Relaxed structures from a DFT study of Mo vacancy in Mo (Im-3m)

They can include metastable forms and reference structures, such as a clean host or a free molecule. Learned potentials proposed many of the starting structures, and made any amorphous part.

A periodic cell (Mo108), relaxed in r2SCAN:
108
Lattice="-9.4523 -9.4523 0 -9.4523 0 -9.4523 9.4523 0 -9.4523" pbc="T T T"
Mo -7.877 -7.877 -17.329
Mo -4.726 -4.726 -17.329
Mo -1.575 -1.575 -17.329
Mo -6.302 -6.302 -15.754
Mo -3.151 -3.151 -15.754
Mo 0 0 -15.754
Mo -11.028 -7.877 -14.178
Mo -7.877 -7.877 -14.178
Mo -4.726 -7.877 -14.179
Mo -7.877 -4.726 -14.178
Mo -4.726 -4.726 -14.178
Mo -1.575 -4.726 -14.179
Mo -4.726 -1.575 -14.179
Mo -1.575 -1.575 -14.178
Mo 1.575 -1.575 -14.179
Mo -9.452 -6.302 -12.603
Mo -6.302 -6.302 -12.603
Mo -3.151 -6.302 -12.603
Mo -6.302 -3.151 -12.603
Mo -3.151 -3.151 -12.603
Mo 0 -3.151 -12.603
Mo -3.151 0 -12.603
Mo 0 0 -12.603
Mo 3.151 0 -12.603
Mo -14.178 -7.877 -11.028
Mo -11.028 -7.877 -11.028
Mo -7.877 -7.877 -11.028
Mo -4.726 -7.877 -11.028
Mo -1.575 -7.877 -11.028
Mo -11.028 -4.726 -11.028
Mo -7.877 -4.726 -11.028
Mo -4.726 -4.726 -11.028
Mo -1.575 -4.726 -11.028
Mo 1.575 -4.726 -11.028
Mo -7.877 -1.575 -11.028
Mo -4.726 -1.575 -11.028
Mo -1.575 -1.575 -11.028
Mo 1.575 -1.575 -11.028
Mo 4.726 -1.575 -11.028
Mo -12.603 -6.302 -9.452
Mo -9.452 -6.302 -9.452
Mo -6.302 -6.302 -9.452
Mo -3.151 -6.302 -9.452
Mo 0 -6.302 -9.452
Mo -9.452 -3.151 -9.452
Mo -6.302 -3.151 -9.452
Mo -3.151 -3.151 -9.452
Mo 0 -3.151 -9.452
Mo 3.151 -3.151 -9.452
Mo -6.302 0 -9.452
Mo -3.151 0 -9.452
Mo 0 0 -9.452
Mo 3.151 0 -9.452
Mo 6.302 0 -9.452
Mo -14.178 -7.877 -7.877
Mo -11.028 -7.877 -7.877
Mo -7.877 -7.877 -7.877
Mo -4.726 -7.877 -7.877
Mo -1.575 -7.877 -7.877
Mo -11.028 -4.726 -7.877
Mo -7.877 -4.726 -7.877
Mo -4.726 -4.726 -7.877
Mo -1.575 -4.726 -7.877
Mo 1.575 -4.726 -7.877
Mo -7.877 -1.575 -7.877
Mo -4.726 -1.575 -7.877
Mo -1.575 -1.575 -7.877
Mo 1.575 -1.575 -7.877
Mo 4.726 -1.575 -7.877
Mo -12.603 -6.302 -6.302
Mo -9.452 -6.302 -6.302
Mo -6.302 -6.302 -6.302
Mo -3.151 -6.302 -6.302
Mo 0 -6.302 -6.302
Mo -9.452 -3.151 -6.302
Mo -6.302 -3.151 -6.302
Mo -3.151 -3.151 -6.302
Mo 0 -3.151 -6.302
Mo 3.151 -3.151 -6.302
Mo -6.302 0 -6.302
Mo -3.151 0 -6.302
Mo 0 0 -6.302
Mo 3.151 0 -6.302
Mo 6.302 0 -6.302
Mo -11.028 -7.877 -4.726
Mo -7.877 -7.877 -4.726
Mo -4.726 -7.877 -4.726
Mo -7.877 -4.726 -4.726
Mo -4.726 -4.726 -4.726
Mo -1.575 -4.726 -4.726
Mo -4.726 -1.575 -4.726
Mo -1.575 -1.575 -4.726
Mo 1.575 -1.575 -4.726
Mo -9.452 -6.302 -3.151
Mo -6.302 -6.302 -3.151
Mo -3.151 -6.302 -3.151
Mo -6.302 -3.151 -3.151
Mo -3.151 -3.151 -3.151
Mo 0 -3.151 -3.151
Mo -3.151 0 -3.151
Mo 0 0 -3.151
Mo 3.151 0 -3.151
Mo -7.877 -7.877 -1.575
Mo -4.726 -4.726 -1.575
Mo -1.575 -1.575 -1.575
Mo -6.302 -6.302 0
Mo -3.151 -3.151 0
Mo 0 0 0

A periodic cell (Mo107), relaxed in r2SCAN:
107
Lattice="-9.4523 -9.4523 0 -9.4523 0 -9.4523 9.4523 0 -9.4523" pbc="T T T"
Mo -9.443 -9.443 -18.896
Mo -6.311 -6.311 -18.896
Mo -3.151 -3.151 -18.901
Mo -4.732 -4.731 -17.33
Mo -1.571 -1.57 -17.33
Mo -9.443 -9.443 -15.764
Mo -6.311 -9.443 -15.764
Mo -9.443 -6.311 -15.764
Mo -6.311 -6.311 -15.764
Mo -3.151 -3.151 -15.759
Mo -11.023 -7.877 -14.185
Mo -7.877 -7.877 -14.212
Mo -4.732 -7.877 -14.185
Mo -7.877 -4.731 -14.185
Mo -4.739 -4.739 -14.192
Mo -1.583 -4.719 -14.173
Mo -4.719 -1.582 -14.173
Mo -1.563 -1.563 -14.192
Mo 1.575 -1.57 -14.185
Mo -12.603 -9.448 -12.604
Mo -3.151 -9.448 -12.604
Mo -12.603 -6.306 -12.604
Mo -9.453 -6.302 -12.605
Mo -6.302 -6.302 -12.605
Mo -3.151 -6.306 -12.604
Mo -9.448 -3.151 -12.604
Mo -6.306 -3.151 -12.604
Mo -3.151 -3.151 -12.604
Mo 0.004 -3.151 -12.604
Mo 3.146 -3.151 -12.604
Mo 0 0 -12.605
Mo 3.15 0 -12.605
Mo -14.184 -7.877 -11.024
Mo -11.029 -7.877 -11.03
Mo -7.877 -7.877 -11.035
Mo -4.725 -7.877 -11.03
Mo -1.571 -7.877 -11.024
Mo -11.035 -4.719 -11.036
Mo -7.877 -4.725 -11.03
Mo -4.72 -4.719 -11.036
Mo -1.563 -4.738 -11.017
Mo 1.575 -4.731 -11.024
Mo -7.877 -1.57 -11.024
Mo -4.739 -1.563 -11.016
Mo -1.582 -1.582 -11.036
Mo 1.575 -1.577 -11.03
Mo 4.733 -1.582 -11.036
Mo -12.604 -6.302 -9.453
Mo -9.454 -6.3 -9.455
Mo -6.3 -6.3 -9.455
Mo -3.15 -6.302 -9.453
Mo 0 -3.152 -9.453
Mo 3.15 -3.152 -9.453
Mo -9.453 -3.15 -9.453
Mo -6.302 -3.15 -9.453
Mo -3.152 0 -9.453
Mo -0.002 -0.002 -9.455
Mo 3.152 -0.002 -9.455
Mo 6.302 0 -9.453
Mo -15.764 -9.443 -9.444
Mo 0.009 -6.311 -9.444
Mo -3.151 -3.151 -9.449
Mo -14.212 -7.877 -7.878
Mo -11.035 -7.877 -7.878
Mo -7.877 -7.877 -7.878
Mo -4.72 -7.877 -7.878
Mo -1.543 -7.877 -7.878
Mo 1.575 -4.759 -7.878
Mo -11.029 -4.725 -7.878
Mo -7.877 -4.719 -7.878
Mo -4.725 -4.725 -7.878
Mo -1.571 -4.731 -7.878
Mo -4.732 -1.57 -7.878
Mo -1.577 -1.577 -7.878
Mo 1.575 -1.582 -7.878
Mo 4.727 -1.577 -7.878
Mo -7.877 -1.542 -7.878
Mo -12.604 -6.302 -6.303
Mo -9.454 -6.3 -6.301
Mo -6.3 -6.3 -6.301
Mo -3.15 -6.302 -6.303
Mo -3.151 -3.151 -6.307
Mo 0 -3.152 -6.303
Mo 3.15 -3.152 -6.303
Mo -9.453 -3.15 -6.303
Mo -6.302 -3.15 -6.303
Mo -3.152 0 -6.303
Mo -0.002 -0.002 -6.301
Mo 3.152 -0.002 -6.301
Mo 6.302 0 -6.303
Mo -11.03 -7.877 -4.726
Mo -7.877 -7.877 -4.72
Mo -4.725 -7.877 -4.726
Mo -7.877 -4.725 -4.726
Mo -4.72 -4.719 -4.72
Mo -1.563 -4.738 -4.739
Mo -4.739 -1.563 -4.739
Mo -1.583 -1.582 -4.72
Mo 1.575 -1.577 -4.726
Mo -9.453 -6.302 -3.151
Mo -6.302 -6.302 -3.151
Mo -3.151 -3.151 -3.152
Mo 0 0 -3.151
Mo 3.15 0 -3.151
Mo -4.739 -4.739 -1.564
Mo -1.563 -1.563 -1.564
Mo -7.877 -7.877 -1.544

A periodic cell (Mo250), relaxed in r2SCAN:
250
Lattice="0 0 15.7539 0 15.7539 0 -15.7539 0 0" pbc="T T T"
Mo -12.603 0 0
Mo -9.452 0 0
Mo -6.302 0 0
Mo -3.151 0 0
Mo 0 0 0
Mo -12.603 3.151 0
Mo -9.452 3.151 0
Mo -6.302 3.151 0
Mo -3.151 3.151 0
Mo 0 3.151 0
Mo -12.603 6.302 0
Mo -9.452 6.302 0
Mo -6.302 6.302 0
Mo -3.151 6.302 0
Mo 0 6.302 0
Mo -12.603 9.452 0
Mo -9.452 9.452 0
Mo -6.302 9.452 0
Mo -3.151 9.452 0
Mo 0 9.452 0
Mo -12.603 12.603 0
Mo -9.452 12.603 0
Mo -6.302 12.603 0
Mo -3.151 12.603 0
Mo 0 12.603 0
Mo -14.178 1.575 1.575
Mo -11.028 1.575 1.575
Mo -7.877 1.575 1.575
Mo -4.726 1.575 1.575
Mo -1.575 1.575 1.575
Mo -14.178 4.726 1.575
Mo -11.028 4.726 1.575
Mo -7.877 4.726 1.575
Mo -4.726 4.726 1.575
Mo -1.575 4.726 1.575
Mo -14.178 7.877 1.575
Mo -11.028 7.877 1.575
Mo -7.877 7.877 1.575
Mo -4.726 7.877 1.575
Mo -1.575 7.877 1.575
Mo -14.178 11.028 1.575
Mo -11.028 11.028 1.575
Mo -7.877 11.028 1.575
Mo -4.726 11.028 1.575
Mo -1.575 11.028 1.575
Mo -14.178 14.178 1.575
Mo -11.028 14.178 1.575
Mo -7.877 14.178 1.575
Mo -4.726 14.178 1.575
Mo -1.575 14.178 1.575
Mo -12.603 0 3.151
Mo -9.452 0 3.151
Mo -6.302 0 3.151
Mo -3.151 0 3.151
Mo 0 0 3.151
Mo -12.603 3.151 3.151
Mo -9.452 3.151 3.151
Mo -6.302 3.151 3.151
Mo -3.151 3.151 3.151
Mo 0 3.151 3.151
Mo -12.603 6.302 3.151
Mo -9.452 6.302 3.151
Mo -6.302 6.302 3.151
Mo -3.151 6.302 3.151
Mo 0 6.302 3.151
Mo -12.603 9.452 3.151
Mo -9.452 9.452 3.151
Mo -6.302 9.452 3.151
Mo -3.151 9.452 3.151
Mo 0 9.452 3.151
Mo -12.603 12.603 3.151
Mo -9.452 12.603 3.151
Mo -6.302 12.603 3.151
Mo -3.151 12.603 3.151
Mo 0 12.603 3.151
Mo -14.178 1.575 4.726
Mo -11.028 1.575 4.726
Mo -7.877 1.575 4.726
Mo -4.726 1.575 4.726
Mo -1.575 1.575 4.726
Mo -14.178 4.726 4.726
Mo -11.028 4.726 4.726
Mo -7.877 4.726 4.726
Mo -4.726 4.726 4.726
Mo -1.575 4.726 4.726
Mo -14.178 7.877 4.726
Mo -11.028 7.877 4.726
Mo -7.877 7.877 4.726
Mo -4.726 7.877 4.726
Mo -1.575 7.877 4.726
Mo -14.178 11.028 4.726
Mo -11.028 11.028 4.726
Mo -7.877 11.028 4.726
Mo -4.726 11.028 4.726
Mo -1.575 11.028 4.726
Mo -14.178 14.178 4.726
Mo -11.028 14.178 4.726
Mo -7.877 14.178 4.726
Mo -4.726 14.178 4.726
Mo -1.575 14.178 4.726
Mo -12.603 0 6.302
Mo -9.452 0 6.302
Mo -6.302 0 6.302
Mo -3.151 0 6.302
Mo 0 0 6.302
Mo -12.603 3.151 6.302
Mo -9.452 3.151 6.302
Mo -6.302 3.151 6.302
Mo -3.151 3.151 6.302
Mo 0 3.151 6.302
Mo -12.603 6.302 6.302
Mo -9.452 6.302 6.302
Mo -6.302 6.302 6.302
Mo -3.151 6.302 6.302
Mo 0 6.302 6.302
Mo -12.603 9.452 6.302
Mo -9.452 9.452 6.302
Mo -6.302 9.452 6.302
Mo -3.151 9.452 6.302
Mo 0 9.452 6.302
Mo -12.603 12.603 6.302
Mo -9.452 12.603 6.302
Mo -6.302 12.603 6.302
Mo -3.151 12.603 6.302
Mo 0 12.603 6.302
Mo -14.178 1.575 7.877
Mo -11.028 1.575 7.877
Mo -7.877 1.575 7.877
Mo -4.726 1.575 7.877
Mo -1.575 1.575 7.877
Mo -14.178 4.726 7.877
Mo -11.028 4.726 7.877
Mo -7.877 4.726 7.877
Mo -4.726 4.726 7.877
Mo -1.575 4.726 7.877
Mo -14.178 7.877 7.877
Mo -11.028 7.877 7.877
Mo -7.877 7.877 7.877
Mo -4.726 7.877 7.877
Mo -1.575 7.877 7.877
Mo -14.178 11.028 7.877
Mo -11.028 11.028 7.877
Mo -7.877 11.028 7.877
Mo -4.726 11.028 7.877
Mo -1.575 11.028 7.877
Mo -14.178 14.178 7.877
Mo -11.028 14.178 7.877
Mo -7.877 14.178 7.877
Mo -4.726 14.178 7.877
Mo -1.575 14.178 7.877
Mo -12.603 0 9.452
Mo -9.452 0 9.452
Mo -6.302 0 9.452
Mo -3.151 0 9.452
Mo 0 0 9.452
Mo -12.603 3.151 9.452
Mo -9.452 3.151 9.452
Mo -6.302 3.151 9.452
Mo -3.151 3.151 9.452
Mo 0 3.151 9.452
Mo -12.603 6.302 9.452
Mo -9.452 6.302 9.452
Mo -6.302 6.302 9.452
Mo -3.151 6.302 9.452
Mo 0 6.302 9.452
Mo -12.603 9.452 9.452
Mo -9.452 9.452 9.452
Mo -6.302 9.452 9.452
Mo -3.151 9.452 9.452
Mo 0 9.452 9.452
Mo -12.603 12.603 9.452
Mo -9.452 12.603 9.452
Mo -6.302 12.603 9.452
Mo -3.151 12.603 9.452
Mo 0 12.603 9.452
Mo -14.178 1.575 11.028
Mo -11.028 1.575 11.028
Mo -7.877 1.575 11.028
Mo -4.726 1.575 11.028
Mo -1.575 1.575 11.028
Mo -14.178 4.726 11.028
Mo -11.028 4.726 11.028
Mo -7.877 4.726 11.028
Mo -4.726 4.726 11.028
Mo -1.575 4.726 11.028
Mo -14.178 7.877 11.028
Mo -11.028 7.877 11.028
Mo -7.877 7.877 11.028
Mo -4.726 7.877 11.028
Mo -1.575 7.877 11.028
Mo -14.178 11.028 11.028
Mo -11.028 11.028 11.028
Mo -7.877 11.028 11.028
Mo -4.726 11.028 11.028
Mo -1.575 11.028 11.028
Mo -14.178 14.178 11.028
Mo -11.028 14.178 11.028
Mo -7.877 14.178 11.028
Mo -4.726 14.178 11.028
Mo -1.575 14.178 11.028
Mo -12.603 0 12.603
Mo -9.452 0 12.603
Mo -6.302 0 12.603
Mo -3.151 0 12.603
Mo 0 0 12.603
Mo -12.603 3.151 12.603
Mo -9.452 3.151 12.603
Mo -6.302 3.151 12.603
Mo -3.151 3.151 12.603
Mo 0 3.151 12.603
Mo -12.603 6.302 12.603
Mo -9.452 6.302 12.603
Mo -6.302 6.302 12.603
Mo -3.151 6.302 12.603
Mo 0 6.302 12.603
Mo -12.603 9.452 12.603
Mo -9.452 9.452 12.603
Mo -6.302 9.452 12.603
Mo -3.151 9.452 12.603
Mo 0 9.452 12.603
Mo -12.603 12.603 12.603
Mo -9.452 12.603 12.603
Mo -6.302 12.603 12.603
Mo -3.151 12.603 12.603
Mo 0 12.603 12.603
Mo -14.178 1.575 14.178
Mo -11.028 1.575 14.178
Mo -7.877 1.575 14.178
Mo -4.726 1.575 14.178
Mo -1.575 1.575 14.178
Mo -14.178 4.726 14.178
Mo -11.028 4.726 14.178
Mo -7.877 4.726 14.178
Mo -4.726 4.726 14.178
Mo -1.575 4.726 14.178
Mo -14.178 7.877 14.178
Mo -11.028 7.877 14.178
Mo -7.877 7.877 14.178
Mo -4.726 7.877 14.178
Mo -1.575 7.877 14.178
Mo -14.178 11.028 14.178
Mo -11.028 11.028 14.178
Mo -7.877 11.028 14.178
Mo -4.726 11.028 14.178
Mo -1.575 11.028 14.178
Mo -14.178 14.178 14.178
Mo -11.028 14.178 14.178
Mo -7.877 14.178 14.178
Mo -4.726 14.178 14.178
Mo -1.575 14.178 14.178

A periodic cell (Mo249), relaxed in r2SCAN:
249
Lattice="0 0 15.7539 0 15.7539 0 -15.7539 0 0" pbc="T T T"
Mo -15.715 0 0
Mo -9.49 0.001 0
Mo -6.311 0 0
Mo -3.142 0 0
Mo -15.747 3.144 0
Mo -12.603 3.113 0
Mo -9.459 3.144 0
Mo -6.303 3.15 0
Mo -3.149 3.15 0
Mo -12.603 6.293 0
Mo -9.453 6.301 0
Mo -6.302 6.301 0
Mo -3.15 6.301 0
Mo 0.001 6.301 0
Mo -12.603 9.462 0
Mo -9.453 9.454 0
Mo -6.302 9.454 0
Mo -3.15 9.453 0
Mo 0.001 9.454 0
Mo -15.747 12.61 0
Mo -12.603 12.642 0
Mo -9.459 12.61 0
Mo -6.303 12.605 0
Mo -3.15 12.604 0
Mo -14.17 1.567 1.567
Mo -11.037 1.567 1.567
Mo -7.876 1.574 1.573
Mo -4.726 1.575 1.575
Mo -1.576 1.573 1.573
Mo -14.176 4.727 1.573
Mo -11.03 4.727 1.573
Mo -7.882 4.721 1.573
Mo -4.726 4.726 1.576
Mo -1.57 4.721 1.573
Mo -14.178 7.877 1.574
Mo -11.029 7.877 1.574
Mo -7.878 7.877 1.576
Mo -4.726 7.877 1.575
Mo -1.575 7.877 1.576
Mo -14.176 11.028 1.573
Mo -11.03 11.028 1.573
Mo -7.882 11.033 1.573
Mo -4.726 11.029 1.576
Mo -1.57 11.033 1.573
Mo -14.17 14.188 1.567
Mo -11.037 14.188 1.567
Mo -7.876 14.181 1.573
Mo -4.726 14.18 1.574
Mo -1.576 14.181 1.573
Mo -15.747 0 3.144
Mo -12.603 0.001 3.113
Mo -9.459 0 3.144
Mo -6.303 0 3.15
Mo -3.15 0 3.15
Mo -15.742 3.139 3.139
Mo -12.603 3.144 3.144
Mo -9.464 3.139 3.139
Mo -6.306 3.15 3.15
Mo -3.146 3.15 3.15
Mo -12.603 6.301 3.15
Mo -9.453 6.297 3.15
Mo 0.001 6.297 3.15
Mo -12.603 9.454 3.15
Mo -9.453 9.458 3.15
Mo 0.001 9.458 3.15
Mo -15.742 12.616 3.139
Mo -12.603 12.61 3.144
Mo -9.465 12.616 3.139
Mo -6.307 12.604 3.15
Mo -3.146 12.605 3.15
Mo -6.302 6.301 3.15
Mo -3.15 6.301 3.15
Mo -6.302 9.453 3.15
Mo -3.15 9.453 3.15
Mo -14.176 1.573 4.727
Mo -11.03 1.573 4.727
Mo -7.882 1.574 4.721
Mo -4.726 1.576 4.725
Mo -1.57 1.574 4.721
Mo -14.177 4.721 4.721
Mo -11.03 4.721 4.721
Mo -7.878 4.726 4.726
Mo -4.726 4.727 4.726
Mo -1.575 4.726 4.726
Mo -14.179 7.877 4.725
Mo -11.027 7.877 4.725
Mo -7.877 7.877 4.726
Mo -4.726 7.877 4.724
Mo -1.575 7.877 4.726
Mo -14.177 11.033 4.721
Mo -11.03 11.033 4.721
Mo -7.878 11.029 4.726
Mo -4.726 11.028 4.726
Mo -1.575 11.029 4.726
Mo -14.176 14.181 4.727
Mo -11.03 14.181 4.726
Mo -7.882 14.181 4.721
Mo -4.726 14.179 4.725
Mo -1.57 14.181 4.721
Mo -12.603 0 6.292
Mo -9.453 0 6.3
Mo -6.302 0 6.301
Mo -3.15 0 6.301
Mo 0.001 0 6.3
Mo -12.603 3.15 6.3
Mo -9.453 3.15 6.296
Mo -6.302 3.151 6.301
Mo -3.15 3.151 6.301
Mo 0.001 3.15 6.296
Mo -12.603 6.301 6.301
Mo -9.453 6.301 6.301
Mo -6.303 6.301 6.3
Mo -3.15 6.301 6.3
Mo 0.001 6.301 6.301
Mo -12.603 9.454 6.301
Mo -9.453 9.453 6.301
Mo -6.303 9.454 6.3
Mo -3.15 9.454 6.3
Mo 0.001 9.453 6.301
Mo -12.603 12.605 6.3
Mo -9.453 12.605 6.296
Mo -6.302 12.604 6.301
Mo -3.15 12.604 6.301
Mo 0.001 12.605 6.296
Mo -14.178 1.575 7.877
Mo -11.029 1.575 7.877
Mo -7.878 1.576 7.877
Mo -4.726 1.575 7.877
Mo -1.575 1.576 7.877
Mo -14.179 4.726 7.877
Mo -11.027 4.726 7.877
Mo -7.877 4.727 7.877
Mo -4.726 4.725 7.877
Mo -1.575 4.727 7.877
Mo -14.178 7.877 7.877
Mo -11.028 7.877 7.877
Mo -7.879 7.877 7.877
Mo -4.726 7.877 7.877
Mo -1.573 7.877 7.877
Mo -14.179 11.029 7.877
Mo -11.027 11.029 7.877
Mo -7.877 11.028 7.877
Mo -4.726 11.03 7.877
Mo -1.575 11.028 7.877
Mo -14.178 14.18 7.877
Mo -11.029 14.18 7.877
Mo -7.878 14.179 7.877
Mo -4.726 14.179 7.877
Mo -1.575 14.179 7.877
Mo -12.603 0.001 9.461
Mo -9.453 0.001 9.453
Mo -6.302 0 9.453
Mo -3.15 0 9.453
Mo 0.001 0 9.454
Mo -12.603 3.15 9.454
Mo -9.453 3.15 9.457
Mo -6.302 3.151 9.453
Mo -3.15 3.151 9.453
Mo 0.001 3.15 9.457
Mo -12.603 6.301 9.453
Mo -9.453 6.301 9.453
Mo -6.303 6.301 9.454
Mo -3.15 6.301 9.454
Mo 0.001 6.301 9.453
Mo -12.603 9.453 9.453
Mo -9.453 9.453 9.453
Mo -6.303 9.454 9.454
Mo -3.15 9.454 9.454
Mo 0.001 9.453 9.453
Mo -12.603 12.605 9.454
Mo -9.453 12.605 9.457
Mo -6.302 12.604 9.453
Mo -3.15 12.604 9.453
Mo 0.001 12.605 9.457
Mo -14.176 1.574 11.027
Mo -11.03 1.574 11.027
Mo -7.882 1.574 11.033
Mo -4.726 1.576 11.029
Mo -1.57 1.574 11.033
Mo -14.176 4.721 11.033
Mo -11.03 4.721 11.033
Mo -7.878 4.726 11.028
Mo -4.726 4.727 11.028
Mo -1.575 4.726 11.028
Mo -14.179 7.877 11.028
Mo -11.027 7.877 11.028
Mo -7.877 7.877 11.028
Mo -4.726 7.877 11.03
Mo -1.575 7.877 11.028
Mo -14.176 11.033 11.033
Mo -11.03 11.033 11.033
Mo -7.878 11.029 11.028
Mo -4.726 11.028 11.028
Mo -1.575 11.029 11.028
Mo -14.176 14.181 11.027
Mo -11.03 14.181 11.027
Mo -7.882 14.181 11.033
Mo -4.726 14.179 11.028
Mo -1.57 14.181 11.033
Mo -15.747 0 12.61
Mo -12.603 0.001 12.641
Mo -9.459 0.001 12.61
Mo -6.303 0.001 12.604
Mo -3.15 0 12.604
Mo -15.741 3.139 12.615
Mo -12.603 3.144 12.61
Mo -9.464 3.139 12.615
Mo -6.306 3.15 12.604
Mo -3.146 3.15 12.604
Mo -12.603 6.301 12.604
Mo -9.453 6.297 12.604
Mo -6.302 6.301 12.604
Mo -3.15 6.301 12.604
Mo 0.001 6.297 12.604
Mo -12.603 9.454 12.604
Mo -9.453 9.458 12.604
Mo -6.302 9.453 12.604
Mo -3.15 9.453 12.603
Mo 0.001 9.458 12.604
Mo -15.741 12.616 12.615
Mo -12.603 12.61 12.61
Mo -9.464 12.616 12.615
Mo -6.307 12.605 12.604
Mo -3.146 12.605 12.604
Mo -14.169 1.567 14.187
Mo -11.036 1.567 14.188
Mo -7.876 1.574 14.181
Mo -4.726 1.575 14.18
Mo -1.576 1.573 14.181
Mo -14.176 4.727 14.181
Mo -11.03 4.727 14.181
Mo -7.882 4.721 14.181
Mo -4.726 4.726 14.178
Mo -1.57 4.721 14.181
Mo -14.177 7.877 14.179
Mo -11.029 7.877 14.18
Mo -7.878 7.877 14.178
Mo -4.726 7.877 14.179
Mo -1.575 7.877 14.178
Mo -14.176 11.028 14.181
Mo -11.03 11.028 14.181
Mo -7.882 11.033 14.181
Mo -4.726 11.029 14.178
Mo -1.57 11.033 14.181
Mo -14.169 14.188 14.188
Mo -11.037 14.188 14.187
Mo -7.876 14.181 14.181
Mo -4.726 14.18 14.179
Mo -1.576 14.181 14.181
